Relaxed structures: Pmmn Cu3Ge(100) on P42/mnm MgSb2O6(101)

2 cells of Cu3Ge(100) on 1 of MgSb2O6(101), with [001] along [010]; the film is strained by +2.9% and −0.8% in the plane and −0.8% along its normal. The learned potential PET-MAD placed the film on the substrate, for up to three pairs of terminations. DFT then relaxed up to 6 Å on each side of the interface, with the rest of the substrate held and the rest of the film rigid, and the same atoms of each slab alone.

The interface (36 Cu, 12 Ge, 10 Mg, 60 O and 20 Sb atoms), relaxed in r2SCAN+rVV10:
138
Lattice="4.6503 0 0 0 10.3565 0 0 0 48" pbc="T T F"
O 4.095 0.192 7.432
O 1.18 3.692 7.605
Mg 0.129 2.051 7.85
O 3.796 7.852 8.805
O 3.298 2.669 9.016
Sb 4.558 9.648 9.008
Sb 2.152 4.391 9.06
O 1.409 6.168 9.084
O 1.102 0.926 9.177
O 3.735 5.082 10.07
Sb 0.005 6.855 10.289
O 0.95 8.641 10.393
O 3.324 10.294 10.358
Sb 2.369 1.656 10.462
O 1.41 3.399 10.574
O 3.261 7.42 11.641
O 3.73 2.294 11.717
Mg 4.631 4.126 11.787
O 0.916 5.941 11.841
Mg 2.32 9.244 11.784
O 1.411 0.73 11.922
O 3.204 4.743 13.058
O 3.759 9.914 13.077
Sb 0 1.343 13.166
Sb 2.325 6.522 13.166
O 0.921 3.089 13.32
O 1.404 8.267 13.32
O 3.246 2.005 14.405
O 3.729 7.184 14.405
Sb 2.325 3.751 14.559
Sb 0 8.929 14.559
O 0.888 0.357 14.656
O 1.437 5.535 14.656
O 3.729 4.35 15.829
O 3.246 9.528 15.829
Mg 2.325 1.002 15.94
Mg 0 6.18 15.94
O 1.404 2.832 16.051
O 0.921 8.011 16.051
O 3.762 1.647 17.224
O 3.213 6.825 17.224
Sb 0 3.431 17.322
Sb 2.325 8.61 17.322
O 1.404 -0.001 17.475
O 0.921 5.177 17.475
O 3.246 4.093 18.561
O 3.729 9.271 18.561
Sb 0 0.661 18.714
Sb 2.325 5.839 18.714
O 0.888 2.445 18.811
O 1.437 7.623 18.811
O 3.246 1.26 19.984
O 3.729 6.438 19.984
Mg 2.325 3.09 20.095
Mg 0 8.268 20.095
O 1.404 4.92 20.206
O 0.921 10.098 20.206
O 3.762 3.735 21.379
O 3.213 8.914 21.379
Sb 2.325 0.341 21.477
Sb 0 5.519 21.477
O 1.404 2.087 21.63
O 0.921 7.265 21.63
O 3.712 1.015 22.72
O 3.274 6.194 22.76
Sb 0.008 2.758 22.87
O 0.913 4.54 22.937
Sb 2.319 7.923 22.86
O 1.428 9.694 22.962
Mg 4.641 0.012 24.243
O 3.298 3.379 24.18
O 3.692 8.536 24.164
O 0.977 1.791 24.277
Mg 2.335 5.186 24.301
O 1.371 6.998 24.353
O 3.283 0.721 25.59
Sb 2.267 2.483 25.618
O 1.208 4.142 25.624
Sb 4.634 7.588 25.622
O 0.919 9.343 25.79
O 3.563 5.917 25.861
O 3.318 8.459 26.916
O 1.284 1.473 27.004
Sb 2.259 10.127 26.956
O 3.387 3.19 27.07
O 0.815 6.782 27.182
Sb 0.129 4.631 27.32
Mg 2.642 6.796 27.637
O 3.257 5.292 28.628
Cu 2.18 3.563 28.797
O 2.401 10.111 28.88
Cu 3.186 1.321 30.146
Ge 0.769 2.385 30.24
Cu 3.289 8.809 30.205
Cu 0.8 10.201 30.232
Cu 3.247 6.214 30.346
Ge 0.841 7.576 30.257
Cu 0.905 4.976 30.409
Cu 4.639 1.109 32.267
Cu 2.33 2.392 32.29
Cu 0.002 3.641 32.293
Ge 2.475 4.942 32.348
Cu 2.385 7.582 32.29
Cu 0.047 8.869 32.3
Ge 2.391 10.167 32.292
Cu 0.071 6.312 32.355
Cu 3.188 1.093 34.371
Ge 0.799 2.394 34.393
Cu 3.198 3.684 34.378
Cu 0.863 4.988 34.37
Cu 3.186 6.281 34.387
Ge 0.825 7.593 34.387
Cu 3.189 8.883 34.373
Cu 0.851 10.187 34.354
Ge 2.394 4.991 36.421
Ge 2.394 10.169 36.421
Cu 0.026 1.115 36.454
Cu 2.347 2.403 36.453
Cu 0.024 3.689 36.453
Cu 0.026 6.293 36.454
Cu 2.347 7.581 36.453
Cu 0.024 8.867 36.453
Cu 3.152 1.084 38.487
Ge 0.791 2.404 38.517
Cu 3.156 3.726 38.486
Cu 0.888 4.992 38.473
Cu 3.152 6.262 38.487
Ge 0.791 7.582 38.517
Cu 3.156 8.905 38.486
Cu 0.888 10.17 38.473
Cu 0.018 1.092 40.506
Cu 2.354 2.406 40.532
Cu 0.019 3.715 40.509
Cu 0.018 6.27 40.506
Cu 2.354 7.584 40.532
Cu 0.019 8.893 40.509
Ge 2.374 4.994 40.67
Ge 2.374 10.172 40.67

The strained slab of Pmmn Cu3Ge(100) alone (36 Cu and 12 Ge atoms), relaxed in r2SCAN+rVV10:
48
Lattice="4.6503 0 0 0 10.3565 0 0 0 24" pbc="T T F"
Ge 0.81 2.399 6.705
Ge 0.81 7.577 6.705
Cu 0.816 4.988 6.836
Cu 0.816 10.167 6.836
Cu 3.173 1.107 6.866
Cu 3.173 3.691 6.866
Cu 3.173 6.285 6.866
Cu 3.173 8.87 6.866
Cu 0.032 1.138 8.907
Cu 2.325 2.399 8.901
Cu 0.032 3.66 8.907
Ge 2.363 4.988 8.865
Cu 0.032 6.316 8.907
Cu 2.325 7.577 8.901
Cu 0.032 8.839 8.907
Ge 2.363 10.166 8.865
Cu 3.172 1.095 10.949
Cu 3.172 3.703 10.948
Cu 3.172 6.273 10.949
Cu 3.172 8.881 10.948
Ge 0.811 2.399 10.994
Cu 0.833 4.988 10.96
Ge 0.811 7.577 10.994
Cu 0.833 10.166 10.96
Cu 0.017 1.111 13.035
Cu 2.338 2.399 13.033
Cu 0.015 3.685 13.033
Ge 2.385 4.987 13.001
Cu 0.017 6.289 13.035
Cu 2.338 7.577 13.033
Cu 0.015 8.863 13.033
Ge 2.385 10.165 13.001
Cu 3.143 1.08 15.067
Ge 0.782 2.4 15.098
Cu 3.147 3.722 15.067
Cu 0.879 4.988 15.054
Cu 3.143 6.258 15.067
Ge 0.782 7.578 15.098
Cu 3.147 8.901 15.067
Cu 0.879 10.166 15.054
Cu 0.009 1.088 17.086
Cu 2.345 2.402 17.113
Cu 0.01 3.711 17.089
Cu 0.009 6.266 17.086
Cu 2.345 7.58 17.113
Cu 0.01 8.889 17.089
Ge 2.365 4.99 17.25
Ge 2.365 10.168 17.25
